Relaxed surfaces of ErBO3 (P-1)

Miller indices refer to the conventional cell with roughly a = 7.2 Å, b = 9.0 Å, c = 9.8 Å, alpha = 81.3°, beta = 85.5°, gamma = 77.1°. A slab's termination, or an adsorbate's site, needn't be the most stable one. Unless it was free, the lattice is the bulk crystal's, which may come from another functional.

A (111) slab (24 B, 24 Er and 72 O atoms), relaxed in r2SCAN:
120
Lattice="10.0933 0 0 4.393 10.7319 0 0 0 26.2497" pbc="T T F"
O 3.387 4.501 7.765
O 3.582 0.147 8.078
O 1.743 1.77 8.23
O 4.72 6.552 8.189
O 7.762 1.275 8.268
O 8.834 7.211 8.3
O 4.802 9.44 8.355
B 3.001 1.277 8.524
O 7.874 4.354 8.476
O 10.184 5.242 8.51
B 4.155 5.269 8.626
B 10.007 6.647 8.639
B 9.171 4.228 8.716
B 7.341 0.173 8.918
Er 6.772 6.23 8.863
Er 1.96 3.859 9.122
B 5.91 9.448 9.103
Er 10.029 0.837 9.163
Er 8.86 9.328 9.227
Er 6.077 2.519 9.287
O 5.334 4.558 9.3
O 10.984 7.377 9.29
Er 3.346 7.818 9.296
O 6.779 8.401 9.349
O 9.73 3.164 9.377
O 12.62 9.958 9.371
O 6.096 0.127 9.519
O 3.704 2.106 9.476
O 3.247 5.594 9.886
O 6.104 10.473 10.016
O 7.531 2.094 10.972
O 6.977 5.776 11.083
O 4.758 7.562 11.095
O 1.138 2.141 11.3
O 11.241 4.76 11.268
O 8.75 8.001 11.254
O 8.541 10.282 11.304
O 9.658 0.366 11.36
Er 4.764 5.077 11.447
O 5.365 2.848 11.491
O 12.636 8.233 11.523
Er 3.317 1.543 11.599
Er 9.303 3.392 11.614
Er 10.714 6.978 11.582
Er 12.018 10.396 11.559
Er 6.412 8.99 11.65
B 6.601 2.41 12.039
B 0.577 1.029 12.125
B 3.769 7.798 12.129
B 8.993 9.18 12.114
B 7.724 6.163 12.159
B 1.709 4.096 12.329
O 8.956 5.583 12.423
O 3.023 3.748 12.455
O 10.362 9.127 12.551
O 1.685 0.241 12.651
O 6.413 1.132 12.859
O 3.571 6.572 12.922
O 7.369 3.28 12.973
O 7.111 7.002 13.128
O 4.481 8.745 13.121
O 9.924 1.735 13.276
O 8.021 9.175 13.327
O 10.879 3.883 13.391
O 5.514 4.774 13.599
O 11.324 6.62 13.698
O 4.177 1.267 13.795
O 12.73 10.164 13.827
B 5.49 0.919 13.921
B 6.623 3.986 14.125
B 12.693 6.567 14.136
B 7.824 7.949 14.121
B 13.962 9.584 14.09
B 10.691 2.605 14.211
Er 7.99 1.623 14.636
Er 5.181 6.757 14.599
Er 3.883 3.472 14.65
Er 9.667 5.351 14.69
O 9.05 7.514 14.727
Er 10.972 8.769 14.668
O 1.834 2.167 14.759
Er 6.829 10.67 14.803
O 6.061 2.874 14.95
O 7.634 4.649 14.89
O 3.051 5.465 14.946
O 6.052 0.255 14.981
O 12.936 7.746 14.996
O 6.834 8.185 15.155
O 4.615 9.97 15.166
O 9.762 2.921 15.278
O 5.489 5.274 16.234
O 8.345 10.153 16.364
O 11.197 4.888 16.731
O 3.495 2.909 16.773
O 1.866 0.457 16.95
O 7.563 1.851 16.872
O 9.066 5.789 16.878
O 4.814 7.345 16.901
Er 1.123 2.496 16.963
Er 2.732 6.419 17.023
Er 8.247 7.928 16.953
O 10.701 8.37 16.96
Er 5.24 1.156 17.128
Er 7.264 4.178 17.087
B 5.683 6.299 17.147
B 9.951 4.842 17.332
Er 4.82 9.517 17.387
B 8.121 0.787 17.534
B 11.679 9.1 17.611
B 7.437 10.478 17.624
B 4.199 3.738 17.726
O 11.502 10.505 17.74
O 9.419 0.661 17.774
O 6.791 6.307 17.895
O 12.852 8.536 17.95
O 5.457 3.245 18.019
O 9.531 3.74 17.982
O 6.872 9.195 18.06
O 3.618 4.868 18.172
O 3.813 0.514 18.485

A (111) slab (24 B, 24 Er and 72 O atoms), relaxed in r2SCAN with the first 58 atoms held:
120
Lattice="10.0933 0 0 4.393 10.7319 0 0 0 26.31" pbc="T T F"
O 8.376 10.248 11.143
O 7.907 0.08 11.206
O 4.761 4.799 11.206
O 3.34 2.881 11.326
O 10.657 8.279 11.303
O 7.803 2.369 11.386
O 4.868 7.502 11.366
Er 5.625 0.991 11.549
Er 1.127 2.469 11.473
O 9.041 5.687 11.529
Er 8.398 7.889 11.535
O 1.805 0.297 11.558
Er 6.964 4.336 11.616
Er 4.159 9.73 11.593
Er 2.824 6.218 11.663
B 8.215 1.222 12.14
B 4.236 3.717 12.088
B 10.255 5.214 12.098
B 7.401 10.549 12.168
B 5.389 6.844 12.437
B 11.351 8.798 12.359
O 9.584 1.128 12.547
O 6.685 6.462 12.534
O 5.376 2.988 12.622
O 12.619 8.332 12.608
O 10.021 3.917 12.876
O 7.204 9.328 12.976
O 3.745 0.756 13.143
O 11.009 6.049 13.113
O 3.448 4.449 13.197
O 10.712 9.742 13.167
O 7.254 1.17 13.334
O 4.436 6.581 13.434
O 1.839 2.166 13.702
O 9.081 7.51 13.688
O 7.772 4.036 13.776
O 4.873 9.37 13.763
B 9.068 3.654 13.873
B 3.106 1.7 13.951
B 11.45 10.681 14.142
B 4.202 5.284 14.212
B 10.221 6.781 14.222
B 6.242 9.276 14.17
Er 11.633 4.28 14.647
Er 10.298 0.768 14.717
Er 7.493 6.162 14.694
Er 6.059 2.609 14.775
O 5.416 4.811 14.781
Er 13.33 8.029 14.837
Er 8.832 9.507 14.761
O 12.652 10.201 14.752
O 9.589 2.996 14.944
O 6.655 8.129 14.924
O 3.8 2.219 15.007
O 11.117 7.617 14.984
O 9.696 5.699 15.105
O 6.55 10.418 15.104
O 6.081 0.25 15.167
O 7.41 3.115 8.093
O 11.06 4 8.086
O 4.506 8.355 8.074
O 8.132 9.327 8.085
O 5.472 4.644 8.215
O 4.053 1.382 8.318
O 12.758 9.996 8.282
O 11.317 6.738 8.362
B 6.752 4.211 8.515
B 3.935 9.497 8.526
B 10.905 2.948 8.871
B 8.019 8.308 8.92
B 5.212 1.297 8.968
B 12.469 6.7 9.055
Er 10.993 8.819 9.124
O 6.037 0.228 9.192
Er 8.088 1.408 9.234
Er 3.744 3.498 9.19
O 3.233 5.656 9.248
Er 5.276 6.713 9.194
O 1.839 2.118 9.281
Er 9.718 5.305 9.281
O 9.077 7.506 9.311
Er 6.898 10.678 9.313
O 4.664 10.317 9.447
O 7.387 5.09 9.464
O 9.768 2.823 9.682
O 5.558 2.355 9.83
O 6.905 8.197 9.77
O 12.755 7.753 9.925
O 11.207 4.876 11.041
O 3.25 5.622 15.269
O 1.702 2.745 16.385
O 7.552 2.301 16.54
O 8.899 8.143 16.48
O 4.689 7.675 16.629
O 7.07 5.408 16.846
O 9.793 0.181 16.863
O 5.38 2.992 16.999
Er 4.739 5.193 17.029
O 12.618 8.38 17.029
Er 11.952 10.552 16.997
Er 9.181 3.785 17.116
O 11.224 4.842 17.062
Er 10.713 7 17.12
Er 6.369 9.09 17.076
O 8.42 10.27 17.118
Er 3.464 1.679 17.186
B 1.988 3.798 17.255
B 9.245 9.201 17.342
B 6.438 2.19 17.39
B 3.552 7.55 17.439
B 0.429 1.001 17.784
B 7.706 6.287 17.795
O 3.14 3.76 17.948
O 1.699 0.502 18.028
O 10.404 9.116 17.993
O 8.985 5.854 18.095
O 6.325 1.171 18.225
O 9.951 2.143 18.236
O 3.397 6.498 18.224
O 7.047 7.383 18.217

A (100) slab (24 B, 24 Er and 72 O atoms), relaxed in r2SCAN with the first 40 atoms held:
120
Lattice="8.9026 0 0 1.4587 9.6049 0 0 0 28.1961" pbc="T T F"
O 8.748 1.743 12.196
O 4.976 6.516 12.15
O 5.62 1.187 12.291
O 1.879 6.069 12.298
Er 2.188 2.133 12.422
Er 7.327 6.859 12.422
B 1.033 4.802 12.534
B 6.164 9.598 12.476
O 3.329 0.175 12.78
O 6.366 3.453 12.821
O 8.54 4.97 12.802
B 1.621 7.303 12.901
O 2.615 8.24 12.898
B 5.504 2.383 13.263
O 4.124 2.804 13.444
O 9.307 7.633 13.445
Er 7.561 0.344 13.473
O 1.763 4.12 13.623
Er 3.988 5.077 13.561
O 6.872 8.836 13.599
O 5.999 1.869 14.573
O 1.997 1.407 14.747
Er 7.481 3.907 14.698
O 7.211 6.242 14.71
O 4.822 6.834 14.751
Er 3.749 8.698 14.755
O 8.542 1.82 14.881
O 2.261 6.112 15.012
B 6.874 9.11 14.977
B 1.814 4.672 15.053
B 0.879 1.736 15.436
O 5.493 4.734 15.401
B 5.939 6.173 15.36
O 8.114 9.025 15.531
Er 4.004 2.148 15.658
O 2.931 4.011 15.662
O 9.444 4.603 15.703
Er 9.175 6.938 15.715
O 5.756 9.439 15.666
O 1.754 8.977 15.84
O 5.657 5.633 7.497
O 3.295 6.477 7.548
O 0.448 0.906 7.818
O 7.017 1.595 7.84
B 4.298 5.588 7.796
Er 5.868 3.438 7.986
Er 2.152 8.233 7.99
O 4.232 1.245 8.184
O 9.394 5.965 8.226
O 3.899 4.321 8.348
B 5.409 9.486 8.302
B 8.219 1.374 8.4
B 9.124 4.625 8.379
O 1.239 3.745 8.543
O 6.436 8.627 8.456
O 4.09 9.17 8.581
O 7.801 4.296 8.658
Er 2.195 1.826 8.89
Er 7.315 6.651 8.873
O 9.042 8.642 8.938
Er 6.067 0.507 9.818
O 8.224 1.683 9.83
Er 2.409 5.399 9.776
O 4.43 6.506 9.903
O 2.017 7.657 10.041
O 5.736 2.882 10.082
B 9.509 8.125 10.235
O 3.481 2.357 10.624
B 4.514 3.235 10.628
O 1.382 0.741 10.706
O 6.523 5.531 10.67
O 8.607 7.121 10.683
B 5.111 5.789 10.918
B 8.888 0.921 10.99
Er 7.761 3.641 11.104
Er 4.007 8.354 11.078
O 4.264 4.493 11.157
O 9.473 9.337 11.194
O 1.202 4.036 11.286
O 6.317 8.812 11.251
O 0.885 2.026 16.834
O 5.998 6.747 16.813
O 7.358 3.269 16.929
Er 3.727 5.762 16.851
Er 7.597 0.945 16.958
O 3.62 8.028 16.956
B 2.25 8.452 17.116
B 6.123 3.554 17.417
O 5.198 2.553 17.476
O 2.977 1.059 17.563
O 8.119 5.877 17.619
O 1.409 7.378 17.59
B 1.628 1.269 17.918
B 6.747 6.097 17.882
O 5.822 4.769 18.049
O 0.662 0.053 18.065
Er 5.487 8.693 18.054
Er 9.318 3.944 18.152
O 2.78 4.31 18.222
O 7.865 9.124 18.176
O 7.749 1.881 19.224
O 1.544 1.978 19.192
O 6.554 6.804 19.151
Er 3.847 2.352 19.293
Er 9.028 7.073 19.338
O 3.61 6.339 19.364
B 2.679 4.981 19.528
B 7.625 9.536 19.508
O 4.92 0.432 19.714
O 1.306 5.278 19.731
B 7.118 2.953 19.844
O 4.015 8.677 19.776
O 7.732 4.175 19.899
B 3.209 7.6 19.862
Er 0.301 0.36 20.15
Er 5.526 5.111 20.199
O 5.81 2.952 20.285
O 1.96 7.807 20.405
O 8.595 9.117 20.398
O 3.512 4.241 20.461

A (11-1) slab (36 B, 36 Er and 108 O atoms), relaxed in r2SCAN with the first 82 atoms held:
180
Lattice="10.0933 0 0 -2.8648 12.1392 0 0 0 30.6693" pbc="T T F"
O 7.907 8.147 11.896
B -0.636 5.374 11.995
O 3.745 10.186 12.123
O 0.152 4.057 12.176
O 0.364 1.714 12.339
O 3.983 7.846 12.376
O 3.997 1.797 12.478
B -0.603 2.781 12.49
B 3.008 8.901 12.548
Er 6.729 5.532 12.757
Er 0.205 11.61 12.793
Er -0.234 8.028 13.038
Er 6.2 1.967 13.074
B 3.438 4.718 13.341
B 7.057 10.737 13.283
O -1.161 5.702 13.353
O 2.472 5.785 13.492
O 6.081 11.792 13.455
O 2.684 3.441 13.655
O 6.319 9.452 13.708
B 3.472 2.124 13.836
O 2.157 11.491 13.935
O 9.257 2.922 13.996
O 4.652 5.026 14.013
O 2.811 9.101 13.999
O -1.834 11.08 13.98
O 6.264 7.139 14.221
B 6.958 8.316 14.209
O 2.576 1.077 14.26
O 7.008 3.785 14.278
O 0.48 9.829 14.301
Er 0.775 4.676 14.434
B 1.849 10.155 14.562
Er 4.44 10.788 14.609
O 7.038 0.909 14.747
Er 0.363 1.031 14.695
O 4.612 2.291 14.724
B 8.304 3.708 14.664
Er 4.005 7.18 14.673
O -1.868 8.338 14.738
O 0.475 6.86 14.949
O 8.825 4.388 15.72
O 1.074 2.91 15.932
O 4.688 8.957 15.945
O 2.262 10.339 15.922
Er 5.295 4.068 15.997
B 0.997 7.541 16.005
Er -1.156 10.217 15.974
Er 4.861 0.46 16.06
B 7.451 1.093 16.107
Er 8.525 6.572 16.235
O 8.82 1.419 16.368
O 3.036 4.109 16.449
O 2.292 7.463 16.391
O 6.724 10.172 16.41
B 2.342 2.933 16.46
O 1.041 0.168 16.69
O 6.489 2.147 16.67
O 4.648 6.222 16.656
O 0.043 8.326 16.674
O 4.278 11.896 16.734
B 5.828 9.124 16.834
O 2.981 1.796 16.961
O 6.616 7.807 17.014
O 6.829 5.463 17.177
O 0.354 11.596 17.214
O 0.368 5.546 17.317
B 5.862 6.53 17.328
B 2.244 0.511 17.387
Er -0.559 3.221 17.631
Er 3.101 9.281 17.596
Er 2.571 5.716 17.912
Er 6.231 11.777 17.876
B 6.292 2.348 18.121
B -0.191 8.467 18.179
O 5.303 9.451 18.191
O 5.317 3.402 18.293
O -1.157 9.535 18.331
O 5.555 1.062 18.546
O -0.945 7.191 18.493
B -0.157 5.874 18.674
O 1.393 3.101 18.774
O 4.706 10.13 7.619
Er 4.061 8.014 8.144
Er 6.761 10.179 8.364
O 6.142 8.051 8.541
O -0.058 5.837 8.711
O -0.338 8.137 8.734
O 6.113 2.051 8.845
B 0.533 7.092 8.761
O 3.459 11.884 8.797
B 6.969 0.987 8.879
B 4.156 10.583 8.899
O 1.849 7.374 9.01
O 0.167 11.445 8.972
O 6.488 5.328 9.119
O 8.249 1.204 9.218
O -0.371 3.563 9.257
B 0.441 4.617 9.31
O -2.239 11.903 9.312
O 3.244 9.544 9.379
O 4.228 6.299 9.473
B -0.931 12.043 9.606
Er 7.978 7.036 9.718
Er 4.488 0.896 9.821
B 5.541 6.056 9.785
Er 7.654 3.458 9.853
O 1.647 4.63 9.943
Er 1.065 9.534 9.903
O 5.319 10.646 9.888
O 7.774 9.271 9.96
O 3.986 3 10.157
O 2.339 0.766 10.64
O 6.001 6.691 10.966
Er 9.049 0.353 11.054
B 4.56 3.733 11.126
O 8.309 5.24 11.121
Er 2.468 6.419 11.071
O 1.822 11.284 11.192
Er 2.012 2.892 11.322
Er 5.653 8.889 11.336
B -1.88 9.484 11.286
O 5.872 3.722 11.53
O -0.515 9.838 11.531
O 6.651 0.367 11.58
O 0.264 6.433 11.576
B 3.117 11.326 11.661
O 8.274 2.48 11.816
O 3.66 4.6 11.813
O 1.811 8.565 11.828
O 7.257 10.539 11.842
O 2.044 0.709 18.828
O 7.489 2.683 18.842
O 5.64 6.648 18.857
O 1.026 8.768 18.854
B 3.318 12.061 19.008
O -0.278 1.41 19.138
O -1.057 4.815 19.094
O 3.428 7.526 19.139
O 2.649 10.881 19.089
Er 3.647 2.359 19.334
Er 7.288 8.356 19.348
B 1.087 1.765 19.383
O 0.991 6.008 19.548
B 4.74 7.515 19.543
O 4.613 12.103 19.478
Er 6.832 4.829 19.599
Er 0.251 10.895 19.616
O 3.299 4.558 19.703
O 6.961 10.482 20.029
O 5.314 8.248 20.513
O 1.526 1.977 20.709
O 7.654 6.619 20.726
O 3.981 0.602 20.781
Er 8.235 1.715 20.766
Er 1.646 7.79 20.816
Er 4.812 10.352 20.849
B 3.76 5.192 20.884
Er 1.322 4.212 20.952
B 7.366 11.345 21.064
O 5.072 4.949 21.196
O 6.056 1.704 21.291
B -1.234 6.631 21.359
O -0.422 7.686 21.412
O -1.419 11.484 21.357
O 1.051 10.044 21.451
O 2.812 5.92 21.551
O 7.451 3.874 21.659
O 6.268 11.942 21.697
B 5.144 0.665 21.77
O 3.188 9.197 21.824
B 2.331 10.261 21.79
O -0.455 3.111 21.935
B 8.767 4.157 21.908
O 2.976 11.504 21.872
O -0.735 5.411 21.958
O 3.158 3.197 22.128
Er 2.539 1.069 22.305
Er 5.239 3.234 22.525
O 4.594 1.118 23.05

A (-111) slab (36 B, 36 Er and 108 O atoms), relaxed in r2SCAN:
180
Lattice="12.1518 0 0 -5.9795 10.9459 0 0 0 28.9372" pbc="T T F"
O -0.959 10.158 7.72
O 0.066 7.178 7.815
O 5.241 10.138 7.901
O 5.863 7.187 8.065
B 6.224 5.879 8.34
O 7.509 5.416 8.41
O -3.079 9.164 8.379
B -2.066 10.145 8.448
O 1.678 5.338 8.474
O 5.105 5.127 8.627
Er 0.701 9.113 8.572
O 3.153 9.085 8.613
B 4.111 10.124 8.582
Er 6.839 8.991 8.739
B 0.673 6.351 8.849
Er 3.568 6.779 8.79
O 8.974 3.43 8.939
Er -2.009 7.154 8.903
O 2.854 3.249 9.02
B 8.128 4.496 9.429
O 3.645 0.137 9.511
B 2.06 4.316 9.492
O 9.73 0.208 9.55
O -0.451 5.81 9.616
O 5.667 1.606 9.658
O -0.436 1.71 9.704
O 1.47 7.313 9.782
O -0.897 8.655 9.983
Er 1.735 1.688 10.133
Er 7.837 1.796 10.069
Er -1.24 3.79 10.096
Er 4.837 3.635 10.151
O 9.087 5.403 10.191
B 4.651 0.919 10.345
B 10.714 1.034 10.406
O 1.069 3.837 10.434
O 7.154 3.906 10.374
O 3.097 5.177 10.406
O 7.837 7.544 10.379
O 5.425 8.954 10.437
O 1.283 10.377 10.43
O -4.803 10.394 10.509
O 3.832 1.829 11.148
B -3.453 6.518 11.104
O 3.81 7.234 11.052
O 9.878 2.005 11.155
Er -2.843 9.383 11.192
Er 3.288 9.48 11.188
B 2.913 6.212 11.298
B 6.177 9.926 11.269
O -2.231 7.214 11.355
B 0.288 10.104 11.358
O -0.881 10.866 11.44
O 11.126 0.072 11.533
Er -0.042 7.096 11.529
Er 6.053 7.168 11.773
O 5.406 4.935 12.046
O -0.684 4.908 12.145
O 7.162 1.87 12.181
O 1.092 1.904 12.304
O 8.005 6.113 12.306
O 2.007 6.212 12.308
O 0.511 9.133 12.297
O 6.541 9.221 12.481
Er 7.404 3.974 12.81
Er 1.346 4.036 12.853
O 2.395 0.058 13.022
O 3.482 3.733 12.961
O 2.537 10.942 12.988
B -1.609 4.8 13.119
B 1.249 0.849 13.155
O 9.718 3.724 13.239
B 4.665 4.503 13.197
Er 10.376 1.526 13.269
Er 4.394 1.614 13.278
O 3.68 8.889 13.317
O -2.372 8.996 13.337
B 7.497 1.103 13.364
O 6.302 0.575 14.013
O 5.516 3.565 14.015
O 0.198 7.143 14.047
O 6.251 7.126 14.042
B 2.93 9.919 14.019
O 0.25 0.589 14.058
O 4.273 5.7 14.083
O -1.823 5.793 14.091
B -3.101 10.011 14.071
O 8.21 1.961 14.345
Er -3.631 7.18 14.373
Er 2.45 7.134 14.477
Er -0.294 9.367 14.46
O -0.074 3.595 14.592
Er 5.787 9.322 14.564
O 3.979 10.709 14.846
O 2.62 1.99 14.922
O 1.834 4.981 14.925
O 7.886 4.966 14.879
B 5.258 6.491 14.867
B -0.773 6.582 14.918
O -4.095 9.376 14.895
O 1.958 9.358 14.891
O -2.117 10.802 14.854
B 0.639 4.453 15.573
O 4.529 7.506 15.6
O -1.524 7.613 15.62
B 3.471 1.053 15.741
O 10.57 1.832 15.698
Er 3.742 3.942 15.659
Er 9.912 4.03 15.668
B 9.745 0.756 15.818
B 6.887 4.707 15.782
O 5.741 5.498 15.916
O -0.381 5.56 15.949
O 4.654 1.823 15.976
Er 6.79 1.519 16.084
Er 0.732 1.582 16.127
O 7.767 7.28 16.457
O 7.043 3.652 16.633
O 1.646 7.369 16.641
O 0.15 10.29 16.629
O 6.304 10.389 16.631
O 8.82 0.648 16.792
O 0.974 3.686 16.756
O 2.73 0.621 16.891
Er -3.896 9.334 17.164
O -2.99 5.484 17.404
Er 2.198 9.406 17.408
O 3.038 5.636 17.497
B 1.868 6.398 17.579
O 4.388 9.288 17.582
B -0.757 10.289 17.639
B 8.131 6.576 17.669
Er -1.131 7.021 17.749
Er 5 7.119 17.745
O -1.742 3.551 17.782
O 4.304 3.726 17.789
B 5.61 9.984 17.834
O -1.654 9.268 17.885
O 6.959 6.107 18.428
O 5.039 0.379 18.531
O 7.067 1.719 18.504
B 9.574 4.522 18.531
O 0.873 6.124 18.507
O -3.268 7.548 18.5
O 0.982 1.649 18.563
B 3.485 4.637 18.592
O 6.472 8.958 18.558
O 11.2 0.153 18.746
Er 9.376 1.766 18.841
Er 3.299 1.92 18.786
Er 6.401 3.868 18.805
Er 0.299 3.76 18.868
O 3.053 7.847 18.954
O 8.572 3.846 19.233
O 0.687 9.189 19.156
O 2.469 3.95 19.279
O 2.607 10.692 19.321
B 6.076 1.24 19.445
O -1.594 5.347 19.387
O 4.491 5.419 19.426
B 0.008 1.059 19.508
O 5.282 2.306 19.917
O -0.838 2.126 19.998
Er 4.165 9.348 20.034
Er -1.411 9.723 20.147
B 1.483 10.15 20.088
Er 7.469 7.511 20.198
O 3.031 0.429 20.31
O -0.997 7.416 20.324
B -1.955 6.377 20.355
Er 1.455 7.388 20.366
O 0.627 0.14 20.527
O 6.458 0.217 20.463
B 4.223 6.357 20.489
O 5.235 7.337 20.558
B -4.068 10.622 20.597
O -3.706 9.314 20.872
O -3.084 6.364 21.036
O 2.09 9.323 21.122
O 3.116 6.344 21.218
